Relaxed structures: C2/m Ni3Sn4(001) on Pm-3m SrTiO3(100)

2 cells of Ni3Sn4(001) on 3 of SrTiO3(100), with [010] along [010]; the film is strained by −3.4% and −3.5% in the plane and +3.7% along its normal. The learned potential PET-MAD placed the film on the substrate, for up to three pairs of terminations. DFT then relaxed up to 6 Å on each side of the interface, with the rest of the substrate held and the rest of the film rigid, and the same atoms of each slab alone.

The interface (18 Ni, 45 O, 24 Sn, 15 Sr and 15 Ti atoms), relaxed in r2SCAN+rVV10:
117
Lattice="3.902 0 0 0 11.7059 0 0 0 48" pbc="T T F"
O 1.948 1.948 7.368
O 1.948 5.85 7.368
O 1.948 9.752 7.368
Sr 0.004 0.002 7.576
Sr 0.004 3.904 7.576
Sr 0.004 7.806 7.576
O 3.901 1.949 9.314
Ti 1.952 1.952 9.268
O 1.95 3.9 9.313
Ti 1.952 5.854 9.268
O 3.901 5.851 9.314
O 1.95 7.802 9.313
Ti 1.952 9.756 9.268
O 3.901 9.753 9.314
O 1.95 11.704 9.313
Sr 0.002 0.001 11.322
O 1.95 1.949 11.279
Sr 0.002 3.903 11.322
O 1.95 5.851 11.279
Sr 0.002 7.805 11.322
O 1.95 9.753 11.279
O 1.951 0 13.214
O 0 1.951 13.214
Ti 1.951 1.951 13.214
O 1.951 3.902 13.214
O 0 5.853 13.214
Ti 1.951 5.853 13.214
O 1.951 7.804 13.214
O 0 9.755 13.214
Ti 1.951 9.755 13.214
Sr 0 0 15.165
O 1.951 1.951 15.165
Sr 0 3.902 15.165
O 1.951 5.853 15.165
Sr 0 7.804 15.165
O 1.951 9.755 15.165
O 1.951 0 17.116
O 0 1.951 17.116
Ti 1.951 1.951 17.116
O 1.951 3.902 17.116
O 0 5.853 17.116
Ti 1.951 5.853 17.116
O 1.951 7.804 17.116
O 0 9.755 17.116
Ti 1.951 9.755 17.116
Sr 0 0 19.067
O 1.951 1.951 19.067
Sr 0 3.902 19.067
O 1.951 5.853 19.067
Sr 0 7.804 19.067
O 1.951 9.755 19.067
O 0 1.946 21.021
Ti 1.952 1.968 21.02
O 1.952 3.912 21.001
Ti 1.949 5.84 20.991
O 0.001 5.86 21.02
O 1.952 7.804 20.993
Ti 1.952 9.745 20.98
O 0 9.759 21.027
O 1.951 11.702 21.064
Sr 0.002 0.03 22.937
Sr 3.899 7.765 22.948
O 1.952 2.042 22.977
O 1.955 5.873 22.966
O 1.952 9.661 22.974
Sr 3.899 3.888 23.052
O 1.953 11.678 24.7
O 0.006 5.876 24.811
Ti 1.932 5.883 24.848
Ti 1.952 9.766 24.809
Ti 1.953 1.834 24.901
O 0.002 1.944 24.913
O 1.956 7.835 24.912
O 1.956 3.951 25.011
O 0.002 9.797 24.99
Ni 0.003 1.908 26.876
Ni 1.952 7.754 26.884
Sn 1.954 3.604 27.176
Sn 0.002 9.342 27.179
Sn 1.954 0.4 27.631
Sn 0 6.238 27.567
Ni 1.953 9.848 28.598
Ni 0.003 4.028 28.651
Sn 0.003 1.714 29.566
Sn 1.953 7.557 29.587
Sn 1.954 4.425 30.303
Sn 0.002 10.269 30.282
Ni 1.954 0.228 30.351
Ni 0.002 6.096 30.357
Ni 0.003 0.581 32.076
Ni 1.954 6.434 32.076
Sn 1.954 2.289 32.196
Sn 0.003 8.142 32.196
Sn 0.003 4.963 32.854
Sn 1.954 10.816 32.854
Ni 0.003 2.714 33.826
Ni 1.954 8.567 33.826
Sn 0.002 0.469 34.798
Sn 1.953 6.322 34.798
Sn 1.954 3.145 35.453
Sn 0.003 8.998 35.453
Ni 0.002 4.851 35.575
Ni 1.953 10.704 35.575
Ni 1.952 5.165 37.261
Ni 0.002 11.018 37.261
Sn 1.952 0.991 37.415
Sn 0.001 6.844 37.415
Sn 0.001 3.66 37.989
Sn 1.952 9.514 37.989
Ni 0 1.356 38.989
Ni 1.951 7.209 38.989
Sn 1.95 4.993 40.119
Sn 3.901 10.846 40.119
Ni 3.9 3.417 40.481
Ni 1.95 9.27 40.481
Sn 1.951 1.786 40.649
Sn 0 7.639 40.649

The strained slab of C2/m Ni3Sn4(001) alone (18 Ni and 24 Sn atoms), relaxed in r2SCAN+rVV10:
42
Lattice="3.902 0 0 0 11.7059 0 0 0 26.88" pbc="T T F"
Sn 1.959 3.669 6.597
Sn 0.008 9.522 6.597
Ni 0.007 2 6.786
Ni 1.959 7.852 6.786
Sn 1.958 0.416 7.179
Sn 0.007 6.269 7.179
Ni 0.008 4.024 8.267
Ni 1.959 9.877 8.267
Sn 0.008 1.734 9.275
Sn 1.959 7.587 9.275
Sn 1.959 4.406 9.826
Sn 0.008 10.259 9.826
Ni 1.959 0.225 9.983
Ni 0.008 6.078 9.983
Ni 0.008 0.568 11.688
Ni 1.959 6.421 11.688
Sn 1.959 2.277 11.808
Sn 0.008 8.13 11.808
Sn 0.008 4.95 12.466
Sn 1.959 10.803 12.466
Ni 0.008 2.701 13.438
Ni 1.959 8.555 13.438
Sn 0.007 0.456 14.41
Sn 1.958 6.309 14.41
Sn 1.959 3.132 15.065
Sn 0.008 8.986 15.065
Ni 0.007 4.838 15.187
Ni 1.958 10.691 15.187
Ni 1.958 5.152 16.873
Ni 0.007 11.005 16.873
Sn 1.957 0.978 17.027
Sn 0.006 6.831 17.027
Sn 0.006 3.648 17.601
Sn 1.957 9.501 17.601
Ni 0.005 1.343 18.601
Ni 1.956 7.196 18.601
Sn 1.955 4.98 19.731
Sn 0.004 10.833 19.731
Ni 0.004 3.404 20.093
Ni 1.955 9.257 20.093
Sn 1.956 1.773 20.261
Sn 0.005 7.626 20.261

The interface (18 Ni, 45 O, 24 Sn, 15 Sr and 15 Ti atoms), relaxed in r2SCAN+rVV10:
117
Lattice="3.902 0 0 0 11.7059 0 0 0 48" pbc="T T F"
O 1.989 0.034 7.173
O 0.046 1.979 7.179
O 1.989 3.936 7.173
O 0.046 5.881 7.179
O 1.989 7.838 7.173
O 0.046 9.783 7.179
Ti 1.89 1.905 7.267
Ti 1.89 5.807 7.267
Ti 1.89 9.709 7.267
Sr 3.867 3.886 9.007
Sr 3.867 7.788 9.007
Sr 3.867 11.69 9.007
O 1.97 1.957 9.107
O 1.97 5.859 9.107
O 1.97 9.761 9.107
O 1.979 0.001 11.059
Ti 1.908 1.948 11.075
O 0.022 1.952 11.058
O 1.979 3.902 11.059
Ti 1.908 5.85 11.075
O 0.022 5.854 11.058
O 1.979 7.804 11.059
O 0.022 9.755 11.058
Ti 1.908 9.752 11.075
Sr 0 0 12.997
O 1.951 1.951 12.997
Sr 0 3.902 12.997
O 1.951 5.853 12.997
Sr 0 7.804 12.997
O 1.951 9.755 12.997
O 1.951 0 14.948
O 0 1.951 14.948
Ti 1.951 1.951 14.948
O 1.951 3.902 14.948
O 0 5.853 14.948
Ti 1.951 5.853 14.948
O 1.951 7.804 14.948
O 0 9.755 14.948
Ti 1.951 9.755 14.948
Sr 0 0 16.899
O 1.951 1.951 16.899
Sr 0 3.902 16.899
O 1.951 5.853 16.899
Sr 0 7.804 16.899
O 1.951 9.755 16.899
O 1.951 0 18.85
O 0 1.951 18.85
Ti 1.951 1.951 18.85
O 1.951 3.902 18.85
O 0 5.853 18.85
Ti 1.951 5.853 18.85
O 1.951 7.804 18.85
O 0 9.755 18.85
Ti 1.951 9.755 18.85
Sr 0 3.901 20.746
Sr 3.901 0.02 20.778
O 1.952 1.904 20.796
O 1.952 5.892 20.754
Sr 3.901 7.777 20.762
O 1.952 9.769 20.84
O 1.952 3.886 22.654
O 0.001 5.86 22.659
O 0.002 1.932 22.756
Ti 1.951 1.941 22.793
Ti 1.95 5.842 22.756
O 1.953 7.829 22.784
Ti 1.947 9.748 22.779
O 0.003 9.754 22.829
O 1.953 11.697 22.8
Sr 0 3.926 24.416
Sr 3.901 7.698 24.537
Sr 3.901 0.012 24.572
O 1.953 5.789 24.594
O 1.954 2.009 24.737
O 1.954 9.828 24.865
Ni 1.957 2.032 26.745
Sn 1.956 9.464 27.038
Ni 0.005 7.886 27.42
Sn 0.006 3.628 27.524
Sn 1.956 6.336 27.716
Sn 0.006 0.579 27.813
Ni 0.005 9.982 28.672
Ni 1.957 4.183 28.942
Sn 1.957 1.876 29.761
Sn 0.006 7.725 29.883
Sn 1.957 10.411 30.347
Ni 0.006 0.369 30.483
Sn 0.006 4.557 30.516
Ni 1.957 6.235 30.59
Ni 1.957 0.705 32.265
Ni 0.006 6.558 32.265
Sn 0.006 2.413 32.386
Sn 1.957 8.267 32.386
Sn 1.957 5.087 33.044
Sn 0.006 10.94 33.044
Ni 1.957 2.838 34.016
Ni 0.006 8.691 34.016
Sn 1.957 0.593 34.987
Sn 0.006 6.446 34.987
Sn 0.006 3.269 35.642
Sn 1.957 9.122 35.642
Ni 1.956 4.975 35.764
Ni 0.005 10.828 35.764
Ni 0.005 5.289 37.45
Ni 1.956 11.142 37.45
Sn 0.004 1.115 37.605
Sn 1.956 6.968 37.605
Sn 1.956 3.785 38.179
Sn 0.005 9.638 38.179
Ni 1.954 1.48 39.178
Ni 0.003 7.333 39.178
Sn 0.003 5.117 40.308
Sn 1.954 10.97 40.308
Ni 1.953 3.541 40.67
Ni 0.002 9.394 40.67
Sn 0.003 1.91 40.839
Sn 1.954 7.763 40.839
